Relaxed structures: Pnma SrHfO3(001) on P-4m2 InGaAs2(100) [zincblende (110)]

1 cell of SrHfO3(001) on 2 of InGaAs2(100), with [100] along [001]; the film is strained by +2.6% and +1.4% in the plane and −1.5% along its normal. The learned potential PET-MAD placed the film on the substrate, for up to three pairs of terminations. DFT then relaxed up to 6 Å on each side of the interface, with the rest of the substrate held and the rest of the film rigid, and the same atoms of each slab alone.

The interface (24 As, 12 Ga, 14 Hf, 12 In, 42 O and 14 Sr atoms), relaxed in r2SCAN+rVV10:
118
Lattice="0 5.929 0 -8.2574 0 0 0 0 57.6" pbc="T T F"
As -6.199 4.101 7.062
As -2.07 4.101 7.062
In -4.135 5.509 7.701
In -0.006 5.509 7.701
As -4.128 1.605 9.309
As 0 1.605 9.309
Ga -6.192 2.978 9.262
Ga -2.063 2.978 9.262
As -6.192 4.307 11.378
As -2.064 4.307 11.378
In -8.256 5.923 11.401
In -4.128 5.923 11.401
As -4.129 1.602 13.45
As 0 1.602 13.45
Ga -6.193 2.965 13.45
Ga -2.064 2.965 13.45
In -4.129 0 15.515
In 0 0 15.515
As -6.193 4.327 15.515
As -2.064 4.327 15.515
As -4.129 1.602 17.579
As 0 1.602 17.579
Ga -6.193 2.965 17.579
Ga -2.064 2.965 17.579
In -4.129 0 19.643
In 0 0 19.643
As -6.193 4.327 19.643
As -2.064 4.327 19.643
As -4.129 1.602 21.708
As 0 1.602 21.708
Ga -6.193 2.965 21.708
Ga -2.064 2.965 21.708
In -4.129 0 23.772
In 0 0 23.772
As -6.193 4.327 23.772
As -2.064 4.327 23.772
Ga -6.178 2.951 25.814
Ga -2.046 2.952 25.815
As -8.241 1.585 25.862
As -4.112 1.588 25.852
As -6.17 4.357 27.84
As -2.044 4.357 27.842
In -8.238 0.028 27.979
In -4.111 0.041 27.971
Ga -6.151 2.913 29.792
Ga -1.979 2.91 29.791
As -4.08 1.508 30.128
As -8.206 1.475 30.153
O -6.072 3.915 31.446
O -1.841 3.914 31.443
Sr -3.915 5.149 32.34
Sr -8.041 5.219 32.51
Hf -5.947 2.436 32.831
Hf -1.821 2.436 32.834
O -3.894 2.574 33.001
O -8.022 2.475 33.161
O -5.841 0.497 33.571
O -1.976 0.5 33.572
O -5.879 3.632 34.413
O -1.894 3.632 34.416
O -8.025 5.421 35.185
Hf -5.975 5.478 35.416
Hf -1.818 5.48 35.417
Sr -3.889 2.459 35.503
Sr -8.019 2.757 35.617
O -3.896 5.506 35.73
O -6.165 1.23 36.658
O -1.624 1.239 36.651
O -6.25 4.191 37.073
O -1.541 4.205 37.085
O -3.894 2.635 37.939
Hf -5.959 2.527 38.305
Hf -1.83 2.525 38.306
Sr -8.025 5.669 38.258
Sr -3.894 5.308 38.354
O -8.026 2.426 38.67
O -2.122 0.847 39.526
O -5.668 0.862 39.539
O -5.673 3.825 39.91
O -2.118 3.811 39.922
O -8.027 5.397 40.779
Sr -3.895 2.346 41.097
Hf -5.96 5.491 41.144
Hf -1.831 5.489 41.143
Sr -8.024 2.704 41.191
O -3.894 5.593 41.509
O -6.247 1.227 42.375
O -1.545 1.242 42.363
O -6.25 4.191 42.748
O -1.541 4.205 42.76
O -3.894 2.635 43.615
Sr -8.025 5.669 43.934
Hf -5.959 2.527 43.981
Hf -1.83 2.525 43.981
Sr -3.894 5.308 44.029
O -8.026 2.426 44.346
O -2.122 0.847 45.202
O -5.668 0.862 45.215
O -5.673 3.825 45.585
O -2.118 3.811 45.597
O -8.025 5.371 46.499
Sr -3.899 2.325 46.754
Sr -8.026 2.741 46.836
Hf -1.843 5.453 46.85
Hf -5.952 5.457 46.85
O -3.896 5.649 47.189
O -6.182 1.384 47.868
O -1.613 1.384 47.863
O -6.12 4.271 48.51
O -1.669 4.27 48.51
Hf -5.997 2.28 49.589
Hf -1.796 2.28 49.586
O -3.895 2.697 49.579
Sr -3.896 5.331 49.721
O -8.024 2.715 49.929
Sr -8.025 5.372 49.862
O -5.911 0.615 50.549
O -1.874 0.613 50.546

The strained slab of Pnma SrHfO3(001) alone (14 Hf, 42 O and 14 Sr atoms), relaxed in r2SCAN+rVV10:
70
Lattice="0 5.929 0 -8.2574 0 0 0 0 32" pbc="T T F"
O -5.973 4.402 6.589
O -1.754 4.402 6.592
O -3.863 2.317 7.221
Sr -3.863 5.6 7.271
Sr -7.993 5.633 7.424
O -7.992 2.358 7.588
Hf -5.89 2.749 7.565
Hf -1.837 2.749 7.568
O -5.772 0.766 8.627
O -1.955 0.765 8.625
O -5.699 3.652 9.276
O -2.027 3.651 9.281
O -7.992 5.316 9.947
Sr -3.865 2.282 10.316
Hf -5.938 5.507 10.295
Hf -1.789 5.509 10.297
Sr -7.991 2.708 10.388
O -3.864 5.599 10.637
O -6.21 1.212 11.546
O -1.517 1.221 11.539
O -6.219 4.189 11.932
O -1.51 4.204 11.944
O -3.862 2.634 12.798
Sr -7.994 5.668 13.117
Hf -5.928 2.526 13.164
Hf -1.799 2.524 13.165
Sr -3.863 5.307 13.213
O -7.995 2.425 13.529
O -2.091 0.846 14.385
O -5.637 0.861 14.398
O -5.642 3.824 14.769
O -2.087 3.81 14.78
O -7.995 5.396 15.637
Sr -3.864 2.344 15.956
Sr -7.992 2.703 16.05
Hf -5.929 5.49 16.003
Hf -1.8 5.488 16.002
O -3.863 5.592 16.368
O -6.216 1.226 17.234
O -1.514 1.24 17.222
O -6.219 4.189 17.607
O -1.51 4.204 17.619
O -3.862 2.634 18.474
Hf -5.928 2.526 18.84
Hf -1.799 2.524 18.84
Sr -7.994 5.668 18.793
Sr -3.863 5.307 18.888
O -7.995 2.425 19.205
O -2.091 0.846 20.06
O -5.637 0.861 20.073
O -5.642 3.824 20.444
O -2.087 3.81 20.456
O -7.994 5.37 21.358
Sr -3.867 2.324 21.613
Sr -7.995 2.74 21.695
Hf -5.921 5.456 21.709
Hf -1.812 5.452 21.709
O -3.865 5.648 22.048
O -6.151 1.383 22.727
O -1.582 1.383 22.722
O -6.089 4.269 23.369
O -1.638 4.269 23.369
Hf -5.966 2.279 24.448
Hf -1.765 2.279 24.445
O -3.864 2.696 24.438
Sr -3.865 5.33 24.579
Sr -7.994 5.371 24.721
O -7.993 2.714 24.788
O -5.88 0.614 25.407
O -1.843 0.612 25.405

The interface (24 As, 12 Ga, 14 Hf, 12 In, 42 O and 14 Sr atoms), relaxed in r2SCAN+rVV10:
118
Lattice="0 5.929 0 -8.2574 0 0 0 0 57.6" pbc="T T F"
As -4.133 1.472 6.909
As -0.004 1.472 6.909
Ga -6.197 2.571 7.678
Ga -2.068 2.571 7.678
In -8.256 0.029 9.144
In -4.128 0.029 9.144
As -6.194 4.346 9.339
As -2.065 4.346 9.339
As -8.255 1.565 11.315
As -4.127 1.565 11.315
Ga -6.191 2.944 11.38
Ga -2.063 2.944 11.38
In -4.129 0 13.416
In 0 0 13.416
As -6.193 4.327 13.416
As -2.064 4.327 13.416
As -4.129 1.602 15.48
As 0 1.602 15.48
Ga -6.193 2.965 15.48
Ga -2.064 2.965 15.48
In -4.129 0 17.545
In 0 0 17.545
As -6.193 4.327 17.545
As -2.064 4.327 17.545
As -4.129 1.602 19.609
As 0 1.602 19.609
Ga -6.193 2.965 19.609
Ga -2.064 2.965 19.609
In -4.129 0 21.673
In 0 0 21.673
As -6.193 4.327 21.673
As -2.064 4.327 21.673
As -4.129 1.602 23.738
As 0 1.602 23.738
Ga -6.193 2.965 23.738
Ga -2.064 2.965 23.738
As -6.189 4.318 25.805
As -2.061 4.325 25.804
In -8.25 5.926 25.801
In -4.129 5.926 25.801
As -8.25 1.603 27.871
As -4.123 1.603 27.872
Ga -6.186 2.976 27.888
Ga -2.058 2.961 27.87
In -4.095 5.751 29.76
In -0.009 5.751 29.758
As -6.184 4.149 30.035
As -2.054 4.095 30.036
O -4.038 0.795 31.684
O -0.045 0.796 31.682
Sr -6.169 5.64 32.744
Sr -2.04 5.504 32.78
Hf -8.23 2.388 32.855
Hf -4.102 2.387 32.858
O -6.166 2.371 32.975
O -2.038 2.476 33.176
O -8.104 4.303 33.798
O -4.231 4.304 33.797
O -8.126 1.262 34.495
O -4.205 1.263 34.5
O -2.038 5.451 35.333
Sr -6.167 2.559 35.558
Hf -8.249 5.369 35.57
Hf -4.084 5.368 35.572
Sr -2.037 2.209 35.677
O -6.167 5.322 35.844
O -3.879 3.692 36.791
O -0.197 3.701 36.798
O -3.812 0.725 37.209
O -0.264 0.74 37.197
O -6.165 2.296 38.064
Hf -8.231 2.404 38.43
Hf -4.102 2.405 38.43
Sr -2.04 5.19 38.383
Sr -6.166 5.551 38.478
O -2.04 2.504 38.795
O -7.939 4.069 39.663
O -4.393 4.084 39.65
O -7.945 1.105 40.034
O -4.389 1.119 40.046
O -2.041 5.463 40.903
Sr -6.167 2.585 41.221
Sr -2.038 2.226 41.315
Hf -8.232 5.369 41.268
Hf -4.103 5.37 41.267
O -6.165 5.267 41.634
O -3.817 3.689 42.487
O -0.261 3.704 42.499
O -3.812 0.725 42.884
O -0.264 0.74 42.872
O -6.165 2.296 43.739
Hf -8.231 2.404 44.105
Hf -4.102 2.405 44.105
Sr -2.04 5.19 44.058
Sr -6.166 5.551 44.153
O -2.04 2.504 44.47
O -7.939 4.069 45.339
O -4.393 4.084 45.326
O -7.945 1.105 45.709
O -4.389 1.119 45.721
O -2.039 5.488 46.623
Sr -6.17 2.605 46.878
Sr -2.04 2.189 46.96
Hf -8.224 5.402 46.975
Hf -4.115 5.406 46.974
O -6.167 5.21 47.314
O -3.885 3.547 47.987
O -0.197 3.546 47.992
O -3.941 0.66 48.635
O -0.134 0.66 48.635
O -6.166 2.233 49.703
Hf -0.012 2.65 49.713
Hf -4.068 2.651 49.71
Sr -6.168 5.528 49.845
Sr -2.039 5.487 49.986
O -2.039 2.215 50.053
O -8.182 4.316 50.673
O -4.146 4.317 50.67

The interface (24 As, 12 Ga, 14 Hf, 12 In, 42 O and 14 Sr atoms), relaxed in r2SCAN+rVV10:
118
Lattice="0 5.929 0 -8.2574 0 0 0 0 57.6" pbc="T T F"
As -6.199 4.101 6.968
As -2.07 4.101 6.968
In -4.135 5.509 7.607
In -0.006 5.509 7.607
As -4.128 1.605 9.215
As 0 1.605 9.215
Ga -6.192 2.978 9.168
Ga -2.063 2.978 9.168
As -6.192 4.307 11.284
As -2.064 4.307 11.284
In -8.256 5.923 11.307
In -4.128 5.923 11.307
As -4.129 1.602 13.356
As 0 1.602 13.356
Ga -6.193 2.965 13.356
Ga -2.064 2.965 13.356
In -4.129 0 15.421
In 0 0 15.421
As -6.193 4.327 15.421
As -2.064 4.327 15.421
As -4.129 1.602 17.485
As 0 1.602 17.485
Ga -6.193 2.965 17.485
Ga -2.064 2.965 17.485
In -4.129 0 19.549
In 0 0 19.549
As -6.193 4.327 19.549
As -2.064 4.327 19.549
As -4.129 1.602 21.614
As 0 1.602 21.614
Ga -6.193 2.965 21.614
Ga -2.064 2.965 21.614
In -4.129 0 23.678
In 0 0 23.678
As -6.193 4.327 23.678
As -2.064 4.327 23.678
Ga -6.197 2.948 25.726
Ga -2.062 2.948 25.726
As -4.13 1.586 25.763
As -0.001 1.577 25.767
As -6.193 4.314 27.777
As -2.067 4.314 27.775
In -4.13 5.906 27.83
In -0.001 5.913 27.852
Ga -6.185 2.871 29.759
Ga -2.074 2.871 29.758
As -4.13 1.391 30.017
As -0.002 1.437 30.013
O -6.155 3.948 31.348
O -2.099 3.949 31.346
Sr -4.126 2.844 32.599
Sr -8.255 2.894 32.614
Hf -6.192 5.545 32.56
Hf -2.059 5.545 32.557
O -8.255 5.468 32.767
O -4.126 5.472 32.929
O -6.289 1.473 33.564
O -1.964 1.472 33.565
O -6.287 4.348 34.195
O -1.964 4.346 34.19
O -4.126 2.637 35.127
Hf -6.168 2.565 35.329
Hf -2.084 2.567 35.328
Sr -8.255 5.666 35.297
Sr -4.125 5.349 35.41
O -8.255 2.524 35.578
O -5.975 0.883 36.541
O -2.277 0.892 36.549
O -2.352 3.867 36.946
O -5.9 3.853 36.958
O -8.253 5.423 37.813
Sr -4.128 2.389 38.132
Sr -8.254 2.75 38.227
Hf -6.19 5.533 38.179
Hf -2.062 5.531 38.179
O -4.128 5.631 38.544
O -6.481 1.282 39.4
O -1.77 1.267 39.413
O -6.478 4.247 39.795
O -1.776 4.233 39.783
O -4.129 2.661 40.652
Hf -6.191 2.568 41.017
Hf -2.062 2.567 41.018
Sr -8.255 5.712 40.97
Sr -4.126 5.354 41.064
O -8.253 2.465 41.383
O -5.905 0.887 42.236
O -2.349 0.902 42.249
O -5.9 3.853 42.634
O -2.352 3.867 42.622
O -8.253 5.423 43.488
Sr -4.128 2.389 43.807
Sr -8.254 2.75 43.903
Hf -6.19 5.533 43.855
Hf -2.062 5.531 43.854
O -4.128 5.631 44.219
O -6.481 1.282 45.075
O -1.77 1.267 45.088
O -6.478 4.247 45.471
O -1.776 4.233 45.459
O -4.138 2.561 46.345
Hf -2.061 2.54 46.702
Hf -6.198 2.611 46.713
Sr -4.104 5.435 46.718
Sr -0.011 5.68 46.689
O 0.001 2.517 47.048
O -6.035 0.754 47.751
O -2.444 4.104 48.006
O -2.22 1.12 48.2
O -5.957 3.77 48.425
O -0.001 5.394 49.383
Hf -6.165 5.761 49.468
Sr -8.214 2.644 49.594
Hf -2.121 5.202 49.558
Sr -4.089 2.464 49.651
O -4.12 5.634 49.806
O -6.291 1.478 50.464
O -2.026 3.578 50.605

The strained slab of Pnma SrHfO3(001) alone (14 Hf, 42 O and 14 Sr atoms), relaxed in r2SCAN+rVV10:
70
Lattice="0 5.929 0 -8.2574 0 0 0 0 32" pbc="T T F"
O -6.147 3.591 6.502
O -2.107 3.591 6.499
O -8.255 5.677 7.13
Sr -8.255 2.394 7.182
Sr -4.127 2.361 7.333
Hf -6.229 5.245 7.477
Hf -2.024 5.245 7.474
O -4.127 5.635 7.498
O -6.347 1.3 8.536
O -1.906 1.299 8.537
O -6.419 4.343 9.191
O -1.832 4.342 9.185
O -4.127 2.679 9.856
Hf -6.181 2.486 10.207
Hf -2.073 2.488 10.205
Sr -8.256 5.713 10.225
Sr -4.125 5.288 10.297
O -8.255 2.396 10.546
O -5.908 0.845 11.449
O -2.345 0.854 11.456
O -2.353 3.806 11.841
O -5.901 3.791 11.853
O -8.254 5.362 12.708
Sr -4.129 2.327 13.027
Sr -8.255 2.688 13.122
Hf -6.191 5.471 13.074
Hf -2.063 5.47 13.074
O -4.13 5.57 13.439
O -6.482 1.221 14.295
O -1.771 1.206 14.308
O -6.479 4.185 14.69
O -1.777 4.171 14.678
O -4.13 2.599 15.547
Hf -6.192 2.507 15.912
Hf -2.063 2.506 15.912
Sr -8.256 5.651 15.865
Sr -4.127 5.292 15.959
O -8.254 2.404 16.278
O -5.906 0.826 17.131
O -2.35 0.841 17.144
O -5.901 3.791 17.529
O -2.353 3.806 17.517
O -8.254 5.362 18.383
Sr -4.129 2.327 18.702
Hf -6.191 5.471 18.75
Hf -2.063 5.47 18.749
Sr -8.255 2.688 18.798
O -4.13 5.57 19.114
O -6.482 1.221 19.97
O -1.771 1.206 19.983
O -6.479 4.185 20.366
O -1.777 4.171 20.354
O -4.139 2.499 21.24
Hf -6.199 2.55 21.608
Hf -2.062 2.478 21.597
Sr -4.105 5.373 21.613
Sr -0.012 5.619 21.584
O 0 2.455 21.943
O -6.036 0.693 22.646
O -2.445 4.043 22.901
O -2.22 1.058 23.095
O -5.958 3.708 23.32
O -0.002 5.332 24.278
Hf -6.166 5.699 24.363
Sr -4.09 2.402 24.546
Sr -8.215 2.583 24.489
Hf -2.122 5.141 24.453
O -4.121 5.572 24.701
O -6.292 1.417 25.359
O -2.027 3.517 25.5
